Relaxed structures from a DFT study of interstitial K at the coherent twin boundary on (111) in Ge (Fd-3m)

They can include metastable forms, forms that only their symmetry keeps from distorting, and reference structures, such as a clean host or a free molecule. Many lattices were held, and may come from another functional. Learned potentials proposed many of the starting structures, and made any amorphous part.

A periodic cell with the fault and a point defect at one site (240 Ge and 1 K atoms, charge +1), relaxed in r2SCAN:
241
Lattice="12.0491 -6.9566 0 0 13.9131 0 0 0 32.8123" pbc="T T T"
Ge 12.043 -6.953 2.432
Ge 6.02 -3.477 2.432
Ge 10.032 -3.473 2.423
Ge 4.012 0.003 2.443
Ge 8.03 0.004 2.432
Ge 12.045 0.003 2.417
Ge 2.002 3.482 2.432
Ge 6.021 3.482 2.432
Ge 10.04 3.484 2.423
Ge 4.012 6.955 2.423
Ge 8.028 6.96 2.417
Ge 2.004 10.436 2.432
Ge 12.038 -4.63 3.236
Ge 10.042 -1.154 3.237
Ge 8.036 2.326 3.236
Ge 12.045 2.317 3.237
Ge 2 5.804 3.237
Ge 6.025 5.804 3.237
Ge 10.032 5.802 3.237
Ge 4.013 9.271 3.236
Ge 8.03 9.274 3.236
Ge 6.025 -1.158 3.251
Ge 4.013 2.327 3.251
Ge 2 12.755 3.251
Ge 12.032 -4.628 5.686
Ge 6.027 -1.161 5.707
Ge 10.049 -1.153 5.688
Ge 4.012 2.329 5.707
Ge 8.041 2.329 5.686
Ge 12.041 2.308 5.688
Ge 1.994 5.809 5.688
Ge 6.03 5.81 5.689
Ge 10.023 5.803 5.688
Ge 4.012 9.263 5.686
Ge 8.032 9.265 5.688
Ge 1.996 12.752 5.707
Ge 8.052 -2.329 6.489
Ge 1.988 1.172 6.494
Ge 6.037 1.172 6.494
Ge 10.036 1.159 6.525
Ge 0 4.642 6.525
Ge 8.025 4.642 6.525
Ge 12.022 4.627 6.489
Ge 4.013 4.667 6.489
Ge 2.002 8.122 6.525
Ge 6.024 8.122 6.525
Ge 10.038 8.115 6.525
Ge 4.012 11.578 6.494
Ge 8.175 -2.4 8.955
Ge 10.036 1.145 9.005
Ge 1.933 1.204 8.957
Ge 6.092 1.203 8.957
Ge 0.012 4.648 9.005
Ge 8.014 4.648 9.005
Ge 11.9 4.556 8.955
Ge 4.013 4.809 8.955
Ge 1.99 8.128 9.005
Ge 6.036 8.129 9.005
Ge 10.039 8.101 9.005
Ge 4.012 11.514 8.957
Ge 12.012 -4.616 9.843
Ge 6.215 -1.27 9.772
Ge 8.061 2.34 9.843
Ge 4.012 2.546 9.772
Ge 4.012 9.24 9.843
Ge 1.808 12.644 9.773
Ge 10.076 -1.154 9.852
Ge 12.027 2.286 9.852
Ge 1.982 5.832 9.852
Ge 6.042 5.832 9.852
Ge 9.997 5.802 9.852
Ge 8.046 9.242 9.852
K 4.011 0.002 10.664
Ge 8.046 -4.645 12.31
Ge 10.055 -1.166 12.31
Ge 0.001 2.319 12.305
Ge 8.025 2.319 12.305
Ge 12.029 2.311 12.311
Ge 2.004 5.819 12.31
Ge 6.022 5.82 12.31
Ge 10.02 5.79 12.31
Ge 4.013 9.283 12.305
Ge 6.098 -1.201 12.37
Ge 4.013 2.41 12.37
Ge 1.928 12.712 12.371
Ge 10.045 -3.481 13.134
Ge 12.045 0.002 13.136
Ge 10.029 3.476 13.134
Ge 4.012 6.968 13.134
Ge 8.029 6.959 13.136
Ge 8.068 0.007 13.153
Ge 1.98 3.512 13.153
Ge 6.044 3.513 13.153
Ge 12.005 6.963 13.153
Ge 1.988 10.4 13.154
Ge 6.036 10.401 13.153
Ge 4.012 0.002 13.363
Ge 10.039 -3.476 15.594
Ge 8.042 0.003 15.61
Ge 12.046 0.002 15.597
Ge 1.998 3.491 15.61
Ge 6.028 3.492 15.61
Ge 10.036 3.48 15.594
Ge 4.013 6.961 15.594
Ge 8.029 6.959 15.597
Ge 12.033 6.96 15.61
Ge 1.999 10.426 15.61
Ge 6.027 10.426 15.609
Ge 4.013 0.002 15.771
Ge 10.029 -5.79 16.424
Ge 8.032 -2.319 16.418
Ge 12.037 -2.313 16.424
Ge 10.044 1.166 16.424
Ge 4.012 4.644 16.418
Ge 8.036 4.644 16.424
Ge 12.041 4.638 16.418
Ge 2.004 8.109 16.424
Ge 6.02 8.109 16.424
Ge 1.972 1.179 16.451
Ge 6.052 1.18 16.451
Ge 4.013 11.56 16.451
Ge 10.033 -5.792 18.88
Ge 8.03 -2.317 18.875
Ge 12.041 -2.314 18.88
Ge 1.991 1.169 18.901
Ge 6.033 1.17 18.901
Ge 10.041 1.164 18.88
Ge 4.012 4.642 18.875
Ge 8.033 4.643 18.88
Ge 12.044 4.639 18.876
Ge 2.004 8.114 18.88
Ge 6.021 8.114 18.88
Ge 4.013 11.582 18.901
Ge 12.033 -4.629 19.704
Ge 6.023 -1.159 19.693
Ge 10.034 -1.155 19.693
Ge 4.011 2.324 19.693
Ge 8.039 2.328 19.704
Ge 12.047 2.322 19.693
Ge 2.002 5.797 19.693
Ge 6.021 5.797 19.693
Ge 10.038 5.802 19.693
Ge 4.012 9.264 19.704
Ge 8.025 9.278 19.693
Ge 2.001 12.754 19.693
Ge 8.027 -4.634 22.146
Ge 2.003 -1.157 22.146
Ge 6.022 -1.156 22.146
Ge 10.036 -1.155 22.146
Ge 4.012 2.324 22.145
Ge 12.046 2.323 22.146
Ge 2.004 5.799 22.146
Ge 6.021 5.799 22.146
Ge 10.037 5.801 22.146
Ge 12.04 -4.632 22.153
Ge 8.034 2.325 22.153
Ge 4.012 9.273 22.154
Ge 12.043 -6.953 22.963
Ge 6.019 -3.476 22.963
Ge 10.032 -3.473 22.967
Ge 4.011 0.003 22.959
Ge 8.028 0.004 22.964
Ge 12.044 0.003 22.961
Ge 2.002 3.481 22.964
Ge 6.02 3.481 22.963
Ge 10.04 3.484 22.967
Ge 4.011 6.955 22.967
Ge 8.027 6.96 22.962
Ge 2.004 10.437 22.964
Ge 12.044 -6.954 25.438
Ge 6.02 -3.475 25.438
Ge 10.035 -3.475 25.441
Ge 4.011 0.003 25.435
Ge 8.028 0.002 25.439
Ge 12.044 0.003 25.437
Ge 2.003 3.481 25.439
Ge 6.019 3.481 25.438
Ge 10.037 3.482 25.441
Ge 4.011 6.958 25.441
Ge 8.028 6.959 25.437
Ge 2.003 10.438 25.439
Ge 8.028 -4.635 26.255
Ge 12.045 -4.634 26.254
Ge 2.005 -1.156 26.254
Ge 6.02 -1.156 26.254
Ge 10.037 -1.156 26.255
Ge 4.012 2.321 26.254
Ge 8.028 2.322 26.254
Ge 12.046 2.322 26.255
Ge 2.003 5.8 26.255
Ge 6.021 5.8 26.255
Ge 10.037 5.801 26.255
Ge 4.012 9.279 26.254
Ge 8.027 -4.635 28.707
Ge 12.045 -4.636 28.706
Ge 2.004 -1.156 28.706
Ge 6.018 -1.156 28.706
Ge 10.036 -1.157 28.707
Ge 4.011 2.32 28.706
Ge 8.026 2.321 28.706
Ge 12.044 2.322 28.707
Ge 2.003 5.8 28.707
Ge 6.019 5.8 28.707
Ge 10.035 5.8 28.707
Ge 4.011 9.28 28.706
Ge 10.037 -5.794 29.518
Ge 4.012 -2.315 29.521
Ge 8.027 -2.315 29.517
Ge 12.045 -2.317 29.518
Ge 2.005 1.162 29.521
Ge 6.019 1.162 29.521
Ge 10.035 1.163 29.518
Ge 4.012 4.64 29.517
Ge 8.028 4.64 29.518
Ge 12.046 4.642 29.517
Ge 2.004 8.12 29.518
Ge 6.019 8.12 29.518
Ge 10.037 -5.794 31.971
Ge 4.011 -2.315 31.977
Ge 8.026 -2.315 31.972
Ge 12.045 -2.317 31.971
Ge 2.004 1.162 31.977
Ge 6.019 1.162 31.977
Ge 10.035 1.163 31.972
Ge 4.011 4.639 31.972
Ge 8.027 4.639 31.972
Ge 12.046 4.642 31.972
Ge 2.004 8.12 31.972
Ge 6.019 8.12 31.971
Ge 12.045 -6.953 32.788
Ge 6.02 -3.475 32.788
Ge 10.035 -3.474 32.782
Ge 4.012 0.003 32.796
Ge 8.028 0.003 32.788
Ge 12.045 0.003 32.778
Ge 2.004 3.481 32.788
Ge 6.02 3.482 32.788
Ge 10.039 3.483 32.782
Ge 4.012 6.958 32.782
Ge 8.029 6.96 32.778
Ge 2.004 10.439 32.788
